Relaxed surfaces of Zn2Sn3O8 (P63mc)

Miller indices refer to the conventional cell with roughly a = 6.2 Å, c = 9.4 Å. A slab's termination, or an adsorbate's site, needn't be the most stable one. Unless it was free, the lattice is the bulk crystal's, which may come from another functional.

A (11-20) slab with H added as an adsorbate (1 H, 48 O, 18 Sn and 12 Zn atoms), relaxed in r2SCAN with the first 46 atoms held:
79
Lattice="9.3091 0 0 0 10.824 0 0 0 23.6424" pbc="T T F"
O 2.617 0.87 5.83
O 7.272 9.954 5.83
O 9.281 2.269 6.066
O 4.626 8.555 6.066
Sn 8.128 0.724 6.454
Sn 3.473 10.1 6.454
Sn 1.558 1.779 7.316
Sn 6.212 9.045 7.316
O 0.355 0.041 7.496
O 6.988 1.943 7.527
O 2.533 3.513 7.512
O 7.188 7.311 7.512
O 2.334 8.881 7.527
O 5.01 10.783 7.496
O 0.099 5.097 7.567
O 4.754 5.727 7.567
Zn 8.158 3.582 7.72
Zn 3.503 7.242 7.72
Zn 4.345 3.957 7.888
Zn 8.999 6.867 7.888
O 2.484 0.739 8.886
O 0.307 2.659 8.876
O 4.962 8.165 8.876
O 7.138 10.085 8.886
Sn 5.957 0.933 8.972
Sn 1.414 4.448 8.977
O 6.968 4.527 8.987
O 2.314 6.297 8.987
Sn 6.069 6.376 8.977
Sn 1.303 9.891 8.972
O 4.831 2.635 9.202
O 0.176 8.189 9.202
O 4.869 0.179 10.571
Zn 3.198 1.739 10.571
O 7.093 1.84 10.571
Zn 9.146 1.775 10.571
O 2.413 3.582 10.571
Sn 6.025 3.687 10.571
O 0.363 5.34 10.571
O 5.018 5.484 10.571
Sn 1.371 7.136 10.571
O 7.067 7.242 10.571
O 2.439 8.984 10.571
Zn 4.492 9.048 10.571
Zn 7.853 9.085 10.571
O 0.215 10.645 10.571
O 0.168 8.211 11.921
O 4.842 2.635 11.956
Sn 1.441 4.441 12.116
O 2.436 0.797 12.249
Sn 5.961 0.896 12.185
O 0.278 2.75 12.233
O 7.02 4.526 12.158
O 2.231 6.312 12.23
Sn 6.064 6.363 12.162
Sn 1.269 9.936 12.195
O 7.088 10.02 12.213
O 4.938 8.13 12.261
Zn 4.329 3.931 13.268
Zn 8.994 7.035 13.304
Zn 8.072 3.435 13.397
Zn 3.511 7.265 13.461
O 4.736 5.704 13.559
O 2.264 8.903 13.64
O 4.951 10.735 13.629
O 0.273 0.131 13.65
O 6.95 1.838 13.679
O 2.476 3.583 13.66
O 0.081 5.177 13.715
O 7.167 7.263 13.651
Sn 1.518 1.803 13.832
Sn 6.185 9.026 13.821
H 0.539 4.986 14.546
Sn 3.436 10.093 14.734
Sn 8.114 0.749 14.923
O 9.246 2.473 14.971
O 4.559 8.493 15.042
O 2.579 0.898 15.314
O 7.29 9.831 15.284

A (11-20) slab with H added as an adsorbate (1 H, 48 O, 18 Sn and 12 Zn atoms, net moment 1 μB), relaxed in r2SCAN with the first 46 atoms held:
79
Lattice="9.3091 0 0 0 10.824 0 0 0 23.6424" pbc="T T F"
O 2.617 0.87 5.83
O 7.272 9.954 5.83
O 9.281 2.269 6.066
O 4.626 8.555 6.066
Sn 8.128 0.724 6.454
Sn 3.473 10.1 6.454
Sn 1.558 1.779 7.316
Sn 6.212 9.045 7.316
O 0.355 0.041 7.496
O 6.988 1.943 7.527
O 2.533 3.513 7.512
O 7.188 7.311 7.512
O 2.334 8.881 7.527
O 5.01 10.783 7.496
O 0.099 5.097 7.567
O 4.754 5.727 7.567
Zn 8.158 3.582 7.72
Zn 3.503 7.242 7.72
Zn 4.345 3.957 7.888
Zn 8.999 6.867 7.888
O 2.484 0.739 8.886
O 0.307 2.659 8.876
O 4.962 8.165 8.876
O 7.138 10.085 8.886
Sn 5.957 0.933 8.972
Sn 1.414 4.448 8.977
O 6.968 4.527 8.987
O 2.314 6.297 8.987
Sn 6.069 6.376 8.977
Sn 1.303 9.891 8.972
O 4.831 2.635 9.202
O 0.176 8.189 9.202
O 4.869 0.179 10.571
Zn 3.198 1.739 10.571
O 7.093 1.84 10.571
Zn 9.146 1.775 10.571
O 2.413 3.582 10.571
Sn 6.025 3.687 10.571
O 0.363 5.34 10.571
O 5.018 5.484 10.571
Sn 1.371 7.136 10.571
O 7.067 7.242 10.571
O 2.439 8.984 10.571
Zn 4.492 9.048 10.571
Zn 7.853 9.085 10.571
O 0.215 10.645 10.571
O 0.162 8.208 11.922
O 4.851 2.627 11.952
Sn 1.442 4.443 12.119
Sn 5.988 0.897 12.189
O 0.279 2.757 12.205
O 7.018 4.515 12.16
O 2.242 6.311 12.218
Sn 6.063 6.355 12.162
Sn 1.229 9.946 12.217
O 7.079 10.006 12.177
O 2.425 0.787 12.253
O 4.934 8.122 12.257
Zn 4.336 3.922 13.264
Zn 8.988 7.038 13.312
Zn 8.073 3.406 13.394
Zn 3.51 7.264 13.457
O 2.488 3.569 13.639
O 4.732 5.697 13.557
O 7.156 7.252 13.641
O 2.243 8.897 13.633
O 4.953 10.732 13.603
O 0.248 0.154 13.676
O 6.969 1.807 13.693
O 0.095 5.188 13.695
Sn 1.495 1.807 13.826
Sn 6.191 9.027 13.804
H 0.494 4.95 14.544
Sn 3.429 10.103 14.681
O 9.268 2.567 14.92
O 4.533 8.506 15.023
Sn 8.108 0.775 15.062
O 7.333 9.768 15.223
O 2.588 0.892 15.296

A (11-20) slab with H added as an adsorbate (1 H, 48 O, 18 Sn and 12 Zn atoms), relaxed in r2SCAN with the first 46 atoms held:
79
Lattice="9.3091 0 0 0 10.824 0 0 0 23.6424" pbc="T T F"
O 2.617 0.87 5.83
O 7.272 9.954 5.83
O 9.281 2.269 6.066
O 4.626 8.555 6.066
Sn 8.128 0.724 6.454
Sn 3.473 10.1 6.454
Sn 1.558 1.779 7.316
Sn 6.212 9.045 7.316
O 0.355 0.041 7.496
O 6.988 1.943 7.527
O 2.533 3.513 7.512
O 7.188 7.311 7.512
O 2.334 8.881 7.527
O 5.01 10.783 7.496
O 0.099 5.097 7.567
O 4.754 5.727 7.567
Zn 8.158 3.582 7.72
Zn 3.503 7.242 7.72
Zn 4.345 3.957 7.888
Zn 8.999 6.867 7.888
O 2.484 0.739 8.886
O 0.307 2.659 8.876
O 4.962 8.165 8.876
O 7.138 10.085 8.886
Sn 5.957 0.933 8.972
Sn 1.414 4.448 8.977
O 6.968 4.527 8.987
O 2.314 6.297 8.987
Sn 6.069 6.376 8.977
Sn 1.303 9.891 8.972
O 4.831 2.635 9.202
O 0.176 8.189 9.202
O 4.869 0.179 10.571
Zn 3.198 1.739 10.571
O 7.093 1.84 10.571
Zn 9.146 1.775 10.571
O 2.413 3.582 10.571
Sn 6.025 3.687 10.571
O 0.363 5.34 10.571
O 5.018 5.484 10.571
Sn 1.371 7.136 10.571
O 7.067 7.242 10.571
O 2.439 8.984 10.571
Zn 4.492 9.048 10.571
Zn 7.853 9.085 10.571
O 0.215 10.645 10.571
O 4.829 2.582 11.909
O 0.205 8.182 11.969
Sn 6.093 6.372 12.126
O 2.417 0.814 12.214
Sn 5.937 0.878 12.186
Sn 1.396 4.451 12.163
O 6.921 4.509 12.209
O 2.378 6.312 12.181
O 4.929 8.093 12.246
Sn 1.299 9.937 12.191
O 0.265 2.698 12.262
O 7.101 10.023 12.255
H 3.812 5.632 12.686
Zn 8.969 6.893 13.28
Zn 4.371 3.619 13.403
O 4.547 5.565 13.358
Zn 8.152 3.572 13.473
Zn 3.421 7.51 13.48
O 0.269 0.106 13.624
O 2.505 3.548 13.647
O 0.089 5.124 13.565
O 4.93 10.705 13.65
O 6.883 1.937 13.656
O 7.12 7.24 13.659
O 2.27 9.052 13.728
Sn 1.502 1.804 13.822
Sn 6.165 9.017 13.837
Sn 8.064 0.741 14.74
O 9.186 2.341 15.047
O 4.572 8.392 14.989
Sn 3.473 10.139 14.957
O 2.65 1.061 15.283
O 7.22 9.933 15.32

A (11-20) slab with H added as an adsorbate (1 H, 48 O, 18 Sn and 12 Zn atoms, net moment 1 μB), relaxed in r2SCAN with the first 46 atoms held:
79
Lattice="9.3091 0 0 0 10.824 0 0 0 23.6424" pbc="T T F"
O 2.617 0.87 5.83
O 7.272 9.954 5.83
O 9.281 2.269 6.066
O 4.626 8.555 6.066
Sn 8.128 0.724 6.454
Sn 3.473 10.1 6.454
Sn 1.558 1.779 7.316
Sn 6.212 9.045 7.316
O 0.355 0.041 7.496
O 6.988 1.943 7.527
O 2.533 3.513 7.512
O 7.188 7.311 7.512
O 2.334 8.881 7.527
O 5.01 10.783 7.496
O 0.099 5.097 7.567
O 4.754 5.727 7.567
Zn 8.158 3.582 7.72
Zn 3.503 7.242 7.72
Zn 4.345 3.957 7.888
Zn 8.999 6.867 7.888
O 2.484 0.739 8.886
O 0.307 2.659 8.876
O 4.962 8.165 8.876
O 7.138 10.085 8.886
Sn 5.957 0.933 8.972
Sn 1.414 4.448 8.977
O 6.968 4.527 8.987
O 2.314 6.297 8.987
Sn 6.069 6.376 8.977
Sn 1.303 9.891 8.972
O 4.831 2.635 9.202
O 0.176 8.189 9.202
O 4.869 0.179 10.571
Zn 3.198 1.739 10.571
O 7.093 1.84 10.571
Zn 9.146 1.775 10.571
O 2.413 3.582 10.571
Sn 6.025 3.687 10.571
O 0.363 5.34 10.571
O 5.018 5.484 10.571
Sn 1.371 7.136 10.571
O 7.067 7.242 10.571
O 2.439 8.984 10.571
Zn 4.492 9.048 10.571
Zn 7.853 9.085 10.571
O 0.215 10.645 10.571
O 4.824 2.583 11.908
O 0.215 8.189 11.966
Sn 6.091 6.372 12.128
O 2.406 0.83 12.176
Sn 5.903 0.867 12.205
Sn 1.392 4.459 12.162
O 6.927 4.511 12.201
O 2.378 6.32 12.182
O 4.928 8.085 12.221
Sn 1.325 9.937 12.195
O 0.261 2.705 12.257
O 7.094 10.031 12.258
H 3.811 5.637 12.699
Zn 8.973 6.902 13.276
Zn 4.356 3.615 13.403
O 4.557 5.552 13.355
Zn 8.151 3.572 13.468
Zn 3.423 7.537 13.48
O 0.276 0.11 13.604
O 6.87 1.941 13.647
O 2.491 3.566 13.637
O 0.082 5.13 13.561
O 7.128 7.252 13.641
O 2.292 9.086 13.741
O 4.913 10.686 13.671
Sn 1.51 1.807 13.804
Sn 6.147 9.016 13.835
Sn 8.062 0.732 14.694
O 9.171 2.327 15.028
O 4.599 8.323 14.954
Sn 3.475 10.123 15.087
O 2.714 1.135 15.207
O 7.237 9.934 15.304

A (11-20) slab (48 O, 18 Sn and 12 Zn atoms), relaxed in r2SCAN with the first 46 atoms held:
78
Lattice="9.3091 0 0 0 10.824 0 0 0 23.6424" pbc="T T F"
O 2.617 0.87 5.83
O 7.272 9.954 5.83
O 9.281 2.269 6.066
O 4.626 8.555 6.066
Sn 8.128 0.724 6.454
Sn 3.473 10.1 6.454
Sn 1.558 1.779 7.316
Sn 6.212 9.045 7.316
O 0.355 0.041 7.496
O 6.988 1.943 7.527
O 2.533 3.513 7.512
O 7.188 7.311 7.512
O 2.334 8.881 7.527
O 5.01 10.783 7.496
O 0.099 5.097 7.567
O 4.754 5.727 7.567
Zn 8.158 3.582 7.72
Zn 3.503 7.242 7.72
Zn 4.345 3.957 7.888
Zn 8.999 6.867 7.888
O 2.484 0.739 8.886
O 0.307 2.659 8.876
O 4.962 8.165 8.876
O 7.138 10.085 8.886
Sn 5.957 0.933 8.972
Sn 1.414 4.448 8.977
O 6.968 4.527 8.987
O 2.314 6.297 8.987
Sn 6.069 6.376 8.977
Sn 1.303 9.891 8.972
O 4.831 2.635 9.202
O 0.176 8.189 9.202
O 4.869 0.179 10.571
Zn 3.198 1.739 10.571
O 7.093 1.84 10.571
Zn 9.146 1.775 10.571
O 2.413 3.582 10.571
Sn 6.025 3.687 10.571
O 0.363 5.34 10.571
O 5.018 5.484 10.571
Sn 1.371 7.136 10.571
O 7.067 7.242 10.571
O 2.439 8.984 10.571
Zn 4.492 9.048 10.571
Zn 7.853 9.085 10.571
O 0.215 10.645 10.571
O 4.831 2.635 11.94
O 0.176 8.188 11.94
Sn 5.958 0.932 12.17
Sn 1.414 4.447 12.164
O 6.967 4.527 12.156
O 2.313 6.297 12.156
Sn 6.068 6.376 12.164
Sn 1.303 9.891 12.17
O 2.484 0.738 12.259
O 0.308 2.659 12.267
O 4.961 8.165 12.268
O 7.138 10.084 12.257
Zn 4.344 3.957 13.255
Zn 8.998 6.866 13.254
Zn 8.157 3.581 13.422
Zn 3.501 7.242 13.422
O 0.353 0.041 13.646
O 6.989 1.942 13.615
O 2.533 3.513 13.63
O 0.099 5.096 13.575
O 4.753 5.728 13.576
O 7.188 7.311 13.63
O 2.333 8.881 13.616
O 5.009 10.784 13.647
Sn 1.556 1.779 13.826
Sn 6.21 9.044 13.826
Sn 8.127 0.723 14.69
Sn 3.472 10.101 14.688
O 9.28 2.268 15.078
O 4.625 8.556 15.077
O 2.616 0.871 15.313
O 7.27 9.952 15.314

A (11-20) slab (48 O, 18 Sn and 12 Zn atoms), relaxed in HSE06+D4 with the first 46 atoms held:
78
Lattice="9.3091 0 0 0 10.824 0 0 0 23.6424" pbc="T T F"
O 2.617 0.87 5.83
O 7.272 9.954 5.83
O 9.281 2.269 6.066
O 4.626 8.555 6.066
Sn 8.128 0.724 6.454
Sn 3.473 10.1 6.454
Sn 1.558 1.779 7.316
Sn 6.212 9.045 7.316
O 0.355 0.041 7.496
O 6.988 1.943 7.527
O 2.533 3.513 7.512
O 7.188 7.311 7.512
O 2.334 8.881 7.527
O 5.01 10.783 7.496
O 0.099 5.097 7.567
O 4.754 5.727 7.567
Zn 8.158 3.582 7.72
Zn 3.503 7.242 7.72
Zn 4.345 3.957 7.888
Zn 8.999 6.867 7.888
O 2.484 0.739 8.886
O 0.307 2.659 8.876
O 4.962 8.165 8.876
O 7.138 10.085 8.886
Sn 5.957 0.933 8.972
Sn 1.414 4.448 8.977
O 6.968 4.527 8.987
O 2.314 6.297 8.987
Sn 6.069 6.376 8.977
Sn 1.303 9.891 8.972
O 4.831 2.635 9.202
O 0.176 8.189 9.202
O 4.869 0.179 10.571
Zn 3.198 1.739 10.571
O 7.093 1.84 10.571
Zn 9.146 1.775 10.571
O 2.413 3.582 10.571
Sn 6.025 3.687 10.571
O 0.363 5.34 10.571
O 5.018 5.484 10.571
Sn 1.371 7.136 10.571
O 7.067 7.242 10.571
O 2.439 8.984 10.571
Zn 4.492 9.048 10.571
Zn 7.853 9.085 10.571
O 0.215 10.645 10.571
O 4.849 2.637 11.93
O 0.194 8.187 11.93
Sn 5.963 0.934 12.146
Sn 1.415 4.449 12.147
O 6.968 4.534 12.134
O 2.313 6.29 12.134
Sn 6.07 6.375 12.147
Sn 1.309 9.89 12.146
O 2.478 0.736 12.238
O 7.133 10.088 12.238
O 0.315 2.663 12.252
O 4.97 8.161 12.252
Zn 4.341 3.951 13.248
Zn 8.996 6.873 13.248
Zn 8.161 3.587 13.387
Zn 3.507 7.237 13.387
O 0.107 5.099 13.546
O 4.761 5.725 13.546
O 0.361 0.041 13.603
O 7.001 1.932 13.579
O 2.529 3.504 13.594
O 7.183 7.32 13.594
O 2.346 8.892 13.579
O 5.016 10.783 13.603
Sn 1.558 1.778 13.792
Sn 6.212 9.046 13.792
Sn 8.137 0.713 14.63
Sn 3.482 10.111 14.63
O 9.29 2.237 15.044
O 4.635 8.587 15.044
O 2.629 0.868 15.257
O 7.283 9.956 15.257

A (11-20) slab with H added as an adsorbate (1 H, 48 O, 18 Sn and 12 Zn atoms, net moment 1 μB), relaxed in HSE06+D4 with the first 46 atoms held:
79
Lattice="9.3091 0 0 0 10.824 0 0 0 23.6424" pbc="T T F"
O 2.617 0.87 5.83
O 7.272 9.954 5.83
O 9.281 2.269 6.066
O 4.626 8.555 6.066
Sn 8.128 0.724 6.454
Sn 3.473 10.1 6.454
Sn 1.558 1.779 7.316
Sn 6.212 9.045 7.316
O 0.355 0.041 7.496
O 6.988 1.943 7.527
O 2.533 3.513 7.512
O 7.188 7.311 7.512
O 2.334 8.881 7.527
O 5.01 10.783 7.496
O 0.099 5.097 7.567
O 4.754 5.727 7.567
Zn 8.158 3.582 7.72
Zn 3.503 7.242 7.72
Zn 4.345 3.957 7.888
Zn 8.999 6.867 7.888
O 2.484 0.739 8.886
O 0.307 2.659 8.876
O 4.962 8.165 8.876
O 7.138 10.085 8.886
Sn 5.957 0.933 8.972
Sn 1.414 4.448 8.977
O 6.968 4.527 8.987
O 2.314 6.297 8.987
Sn 6.069 6.376 8.977
Sn 1.303 9.891 8.972
O 4.831 2.635 9.202
O 0.176 8.189 9.202
O 4.869 0.179 10.571
Zn 3.198 1.739 10.571
O 7.093 1.84 10.571
Zn 9.146 1.775 10.571
O 2.413 3.582 10.571
Sn 6.025 3.687 10.571
O 0.363 5.34 10.571
O 5.018 5.484 10.571
Sn 1.371 7.136 10.571
O 7.067 7.242 10.571
O 2.439 8.984 10.571
Zn 4.492 9.048 10.571
Zn 7.853 9.085 10.571
O 0.215 10.645 10.571
O 4.868 2.629 11.941
O 0.181 8.207 11.915
Sn 1.442 4.447 12.1
O 7.016 4.518 12.139
Sn 6.064 6.352 12.144
O 2.417 0.785 12.23
Sn 5.994 0.898 12.165
O 0.288 2.766 12.186
O 2.249 6.303 12.188
O 4.942 8.114 12.238
Sn 1.234 9.946 12.193
O 7.064 10.005 12.153
Zn 4.332 3.914 13.256
Zn 8.979 7.054 13.312
Zn 8.077 3.402 13.365
Zn 3.515 7.26 13.42
O 4.738 5.692 13.525
O 0.256 0.154 13.634
O 2.482 3.561 13.601
O 7.148 7.257 13.606
O 2.256 8.912 13.596
O 4.957 10.734 13.56
O 6.981 1.794 13.656
O 0.112 5.204 13.668
Sn 1.493 1.807 13.788
Sn 6.186 9.026 13.765
H 0.505 4.956 14.514
Sn 3.437 10.117 14.626
O 9.275 2.55 14.881
Sn 8.118 0.763 15.011
O 4.541 8.533 14.98
O 2.596 0.896 15.234
O 7.345 9.763 15.157
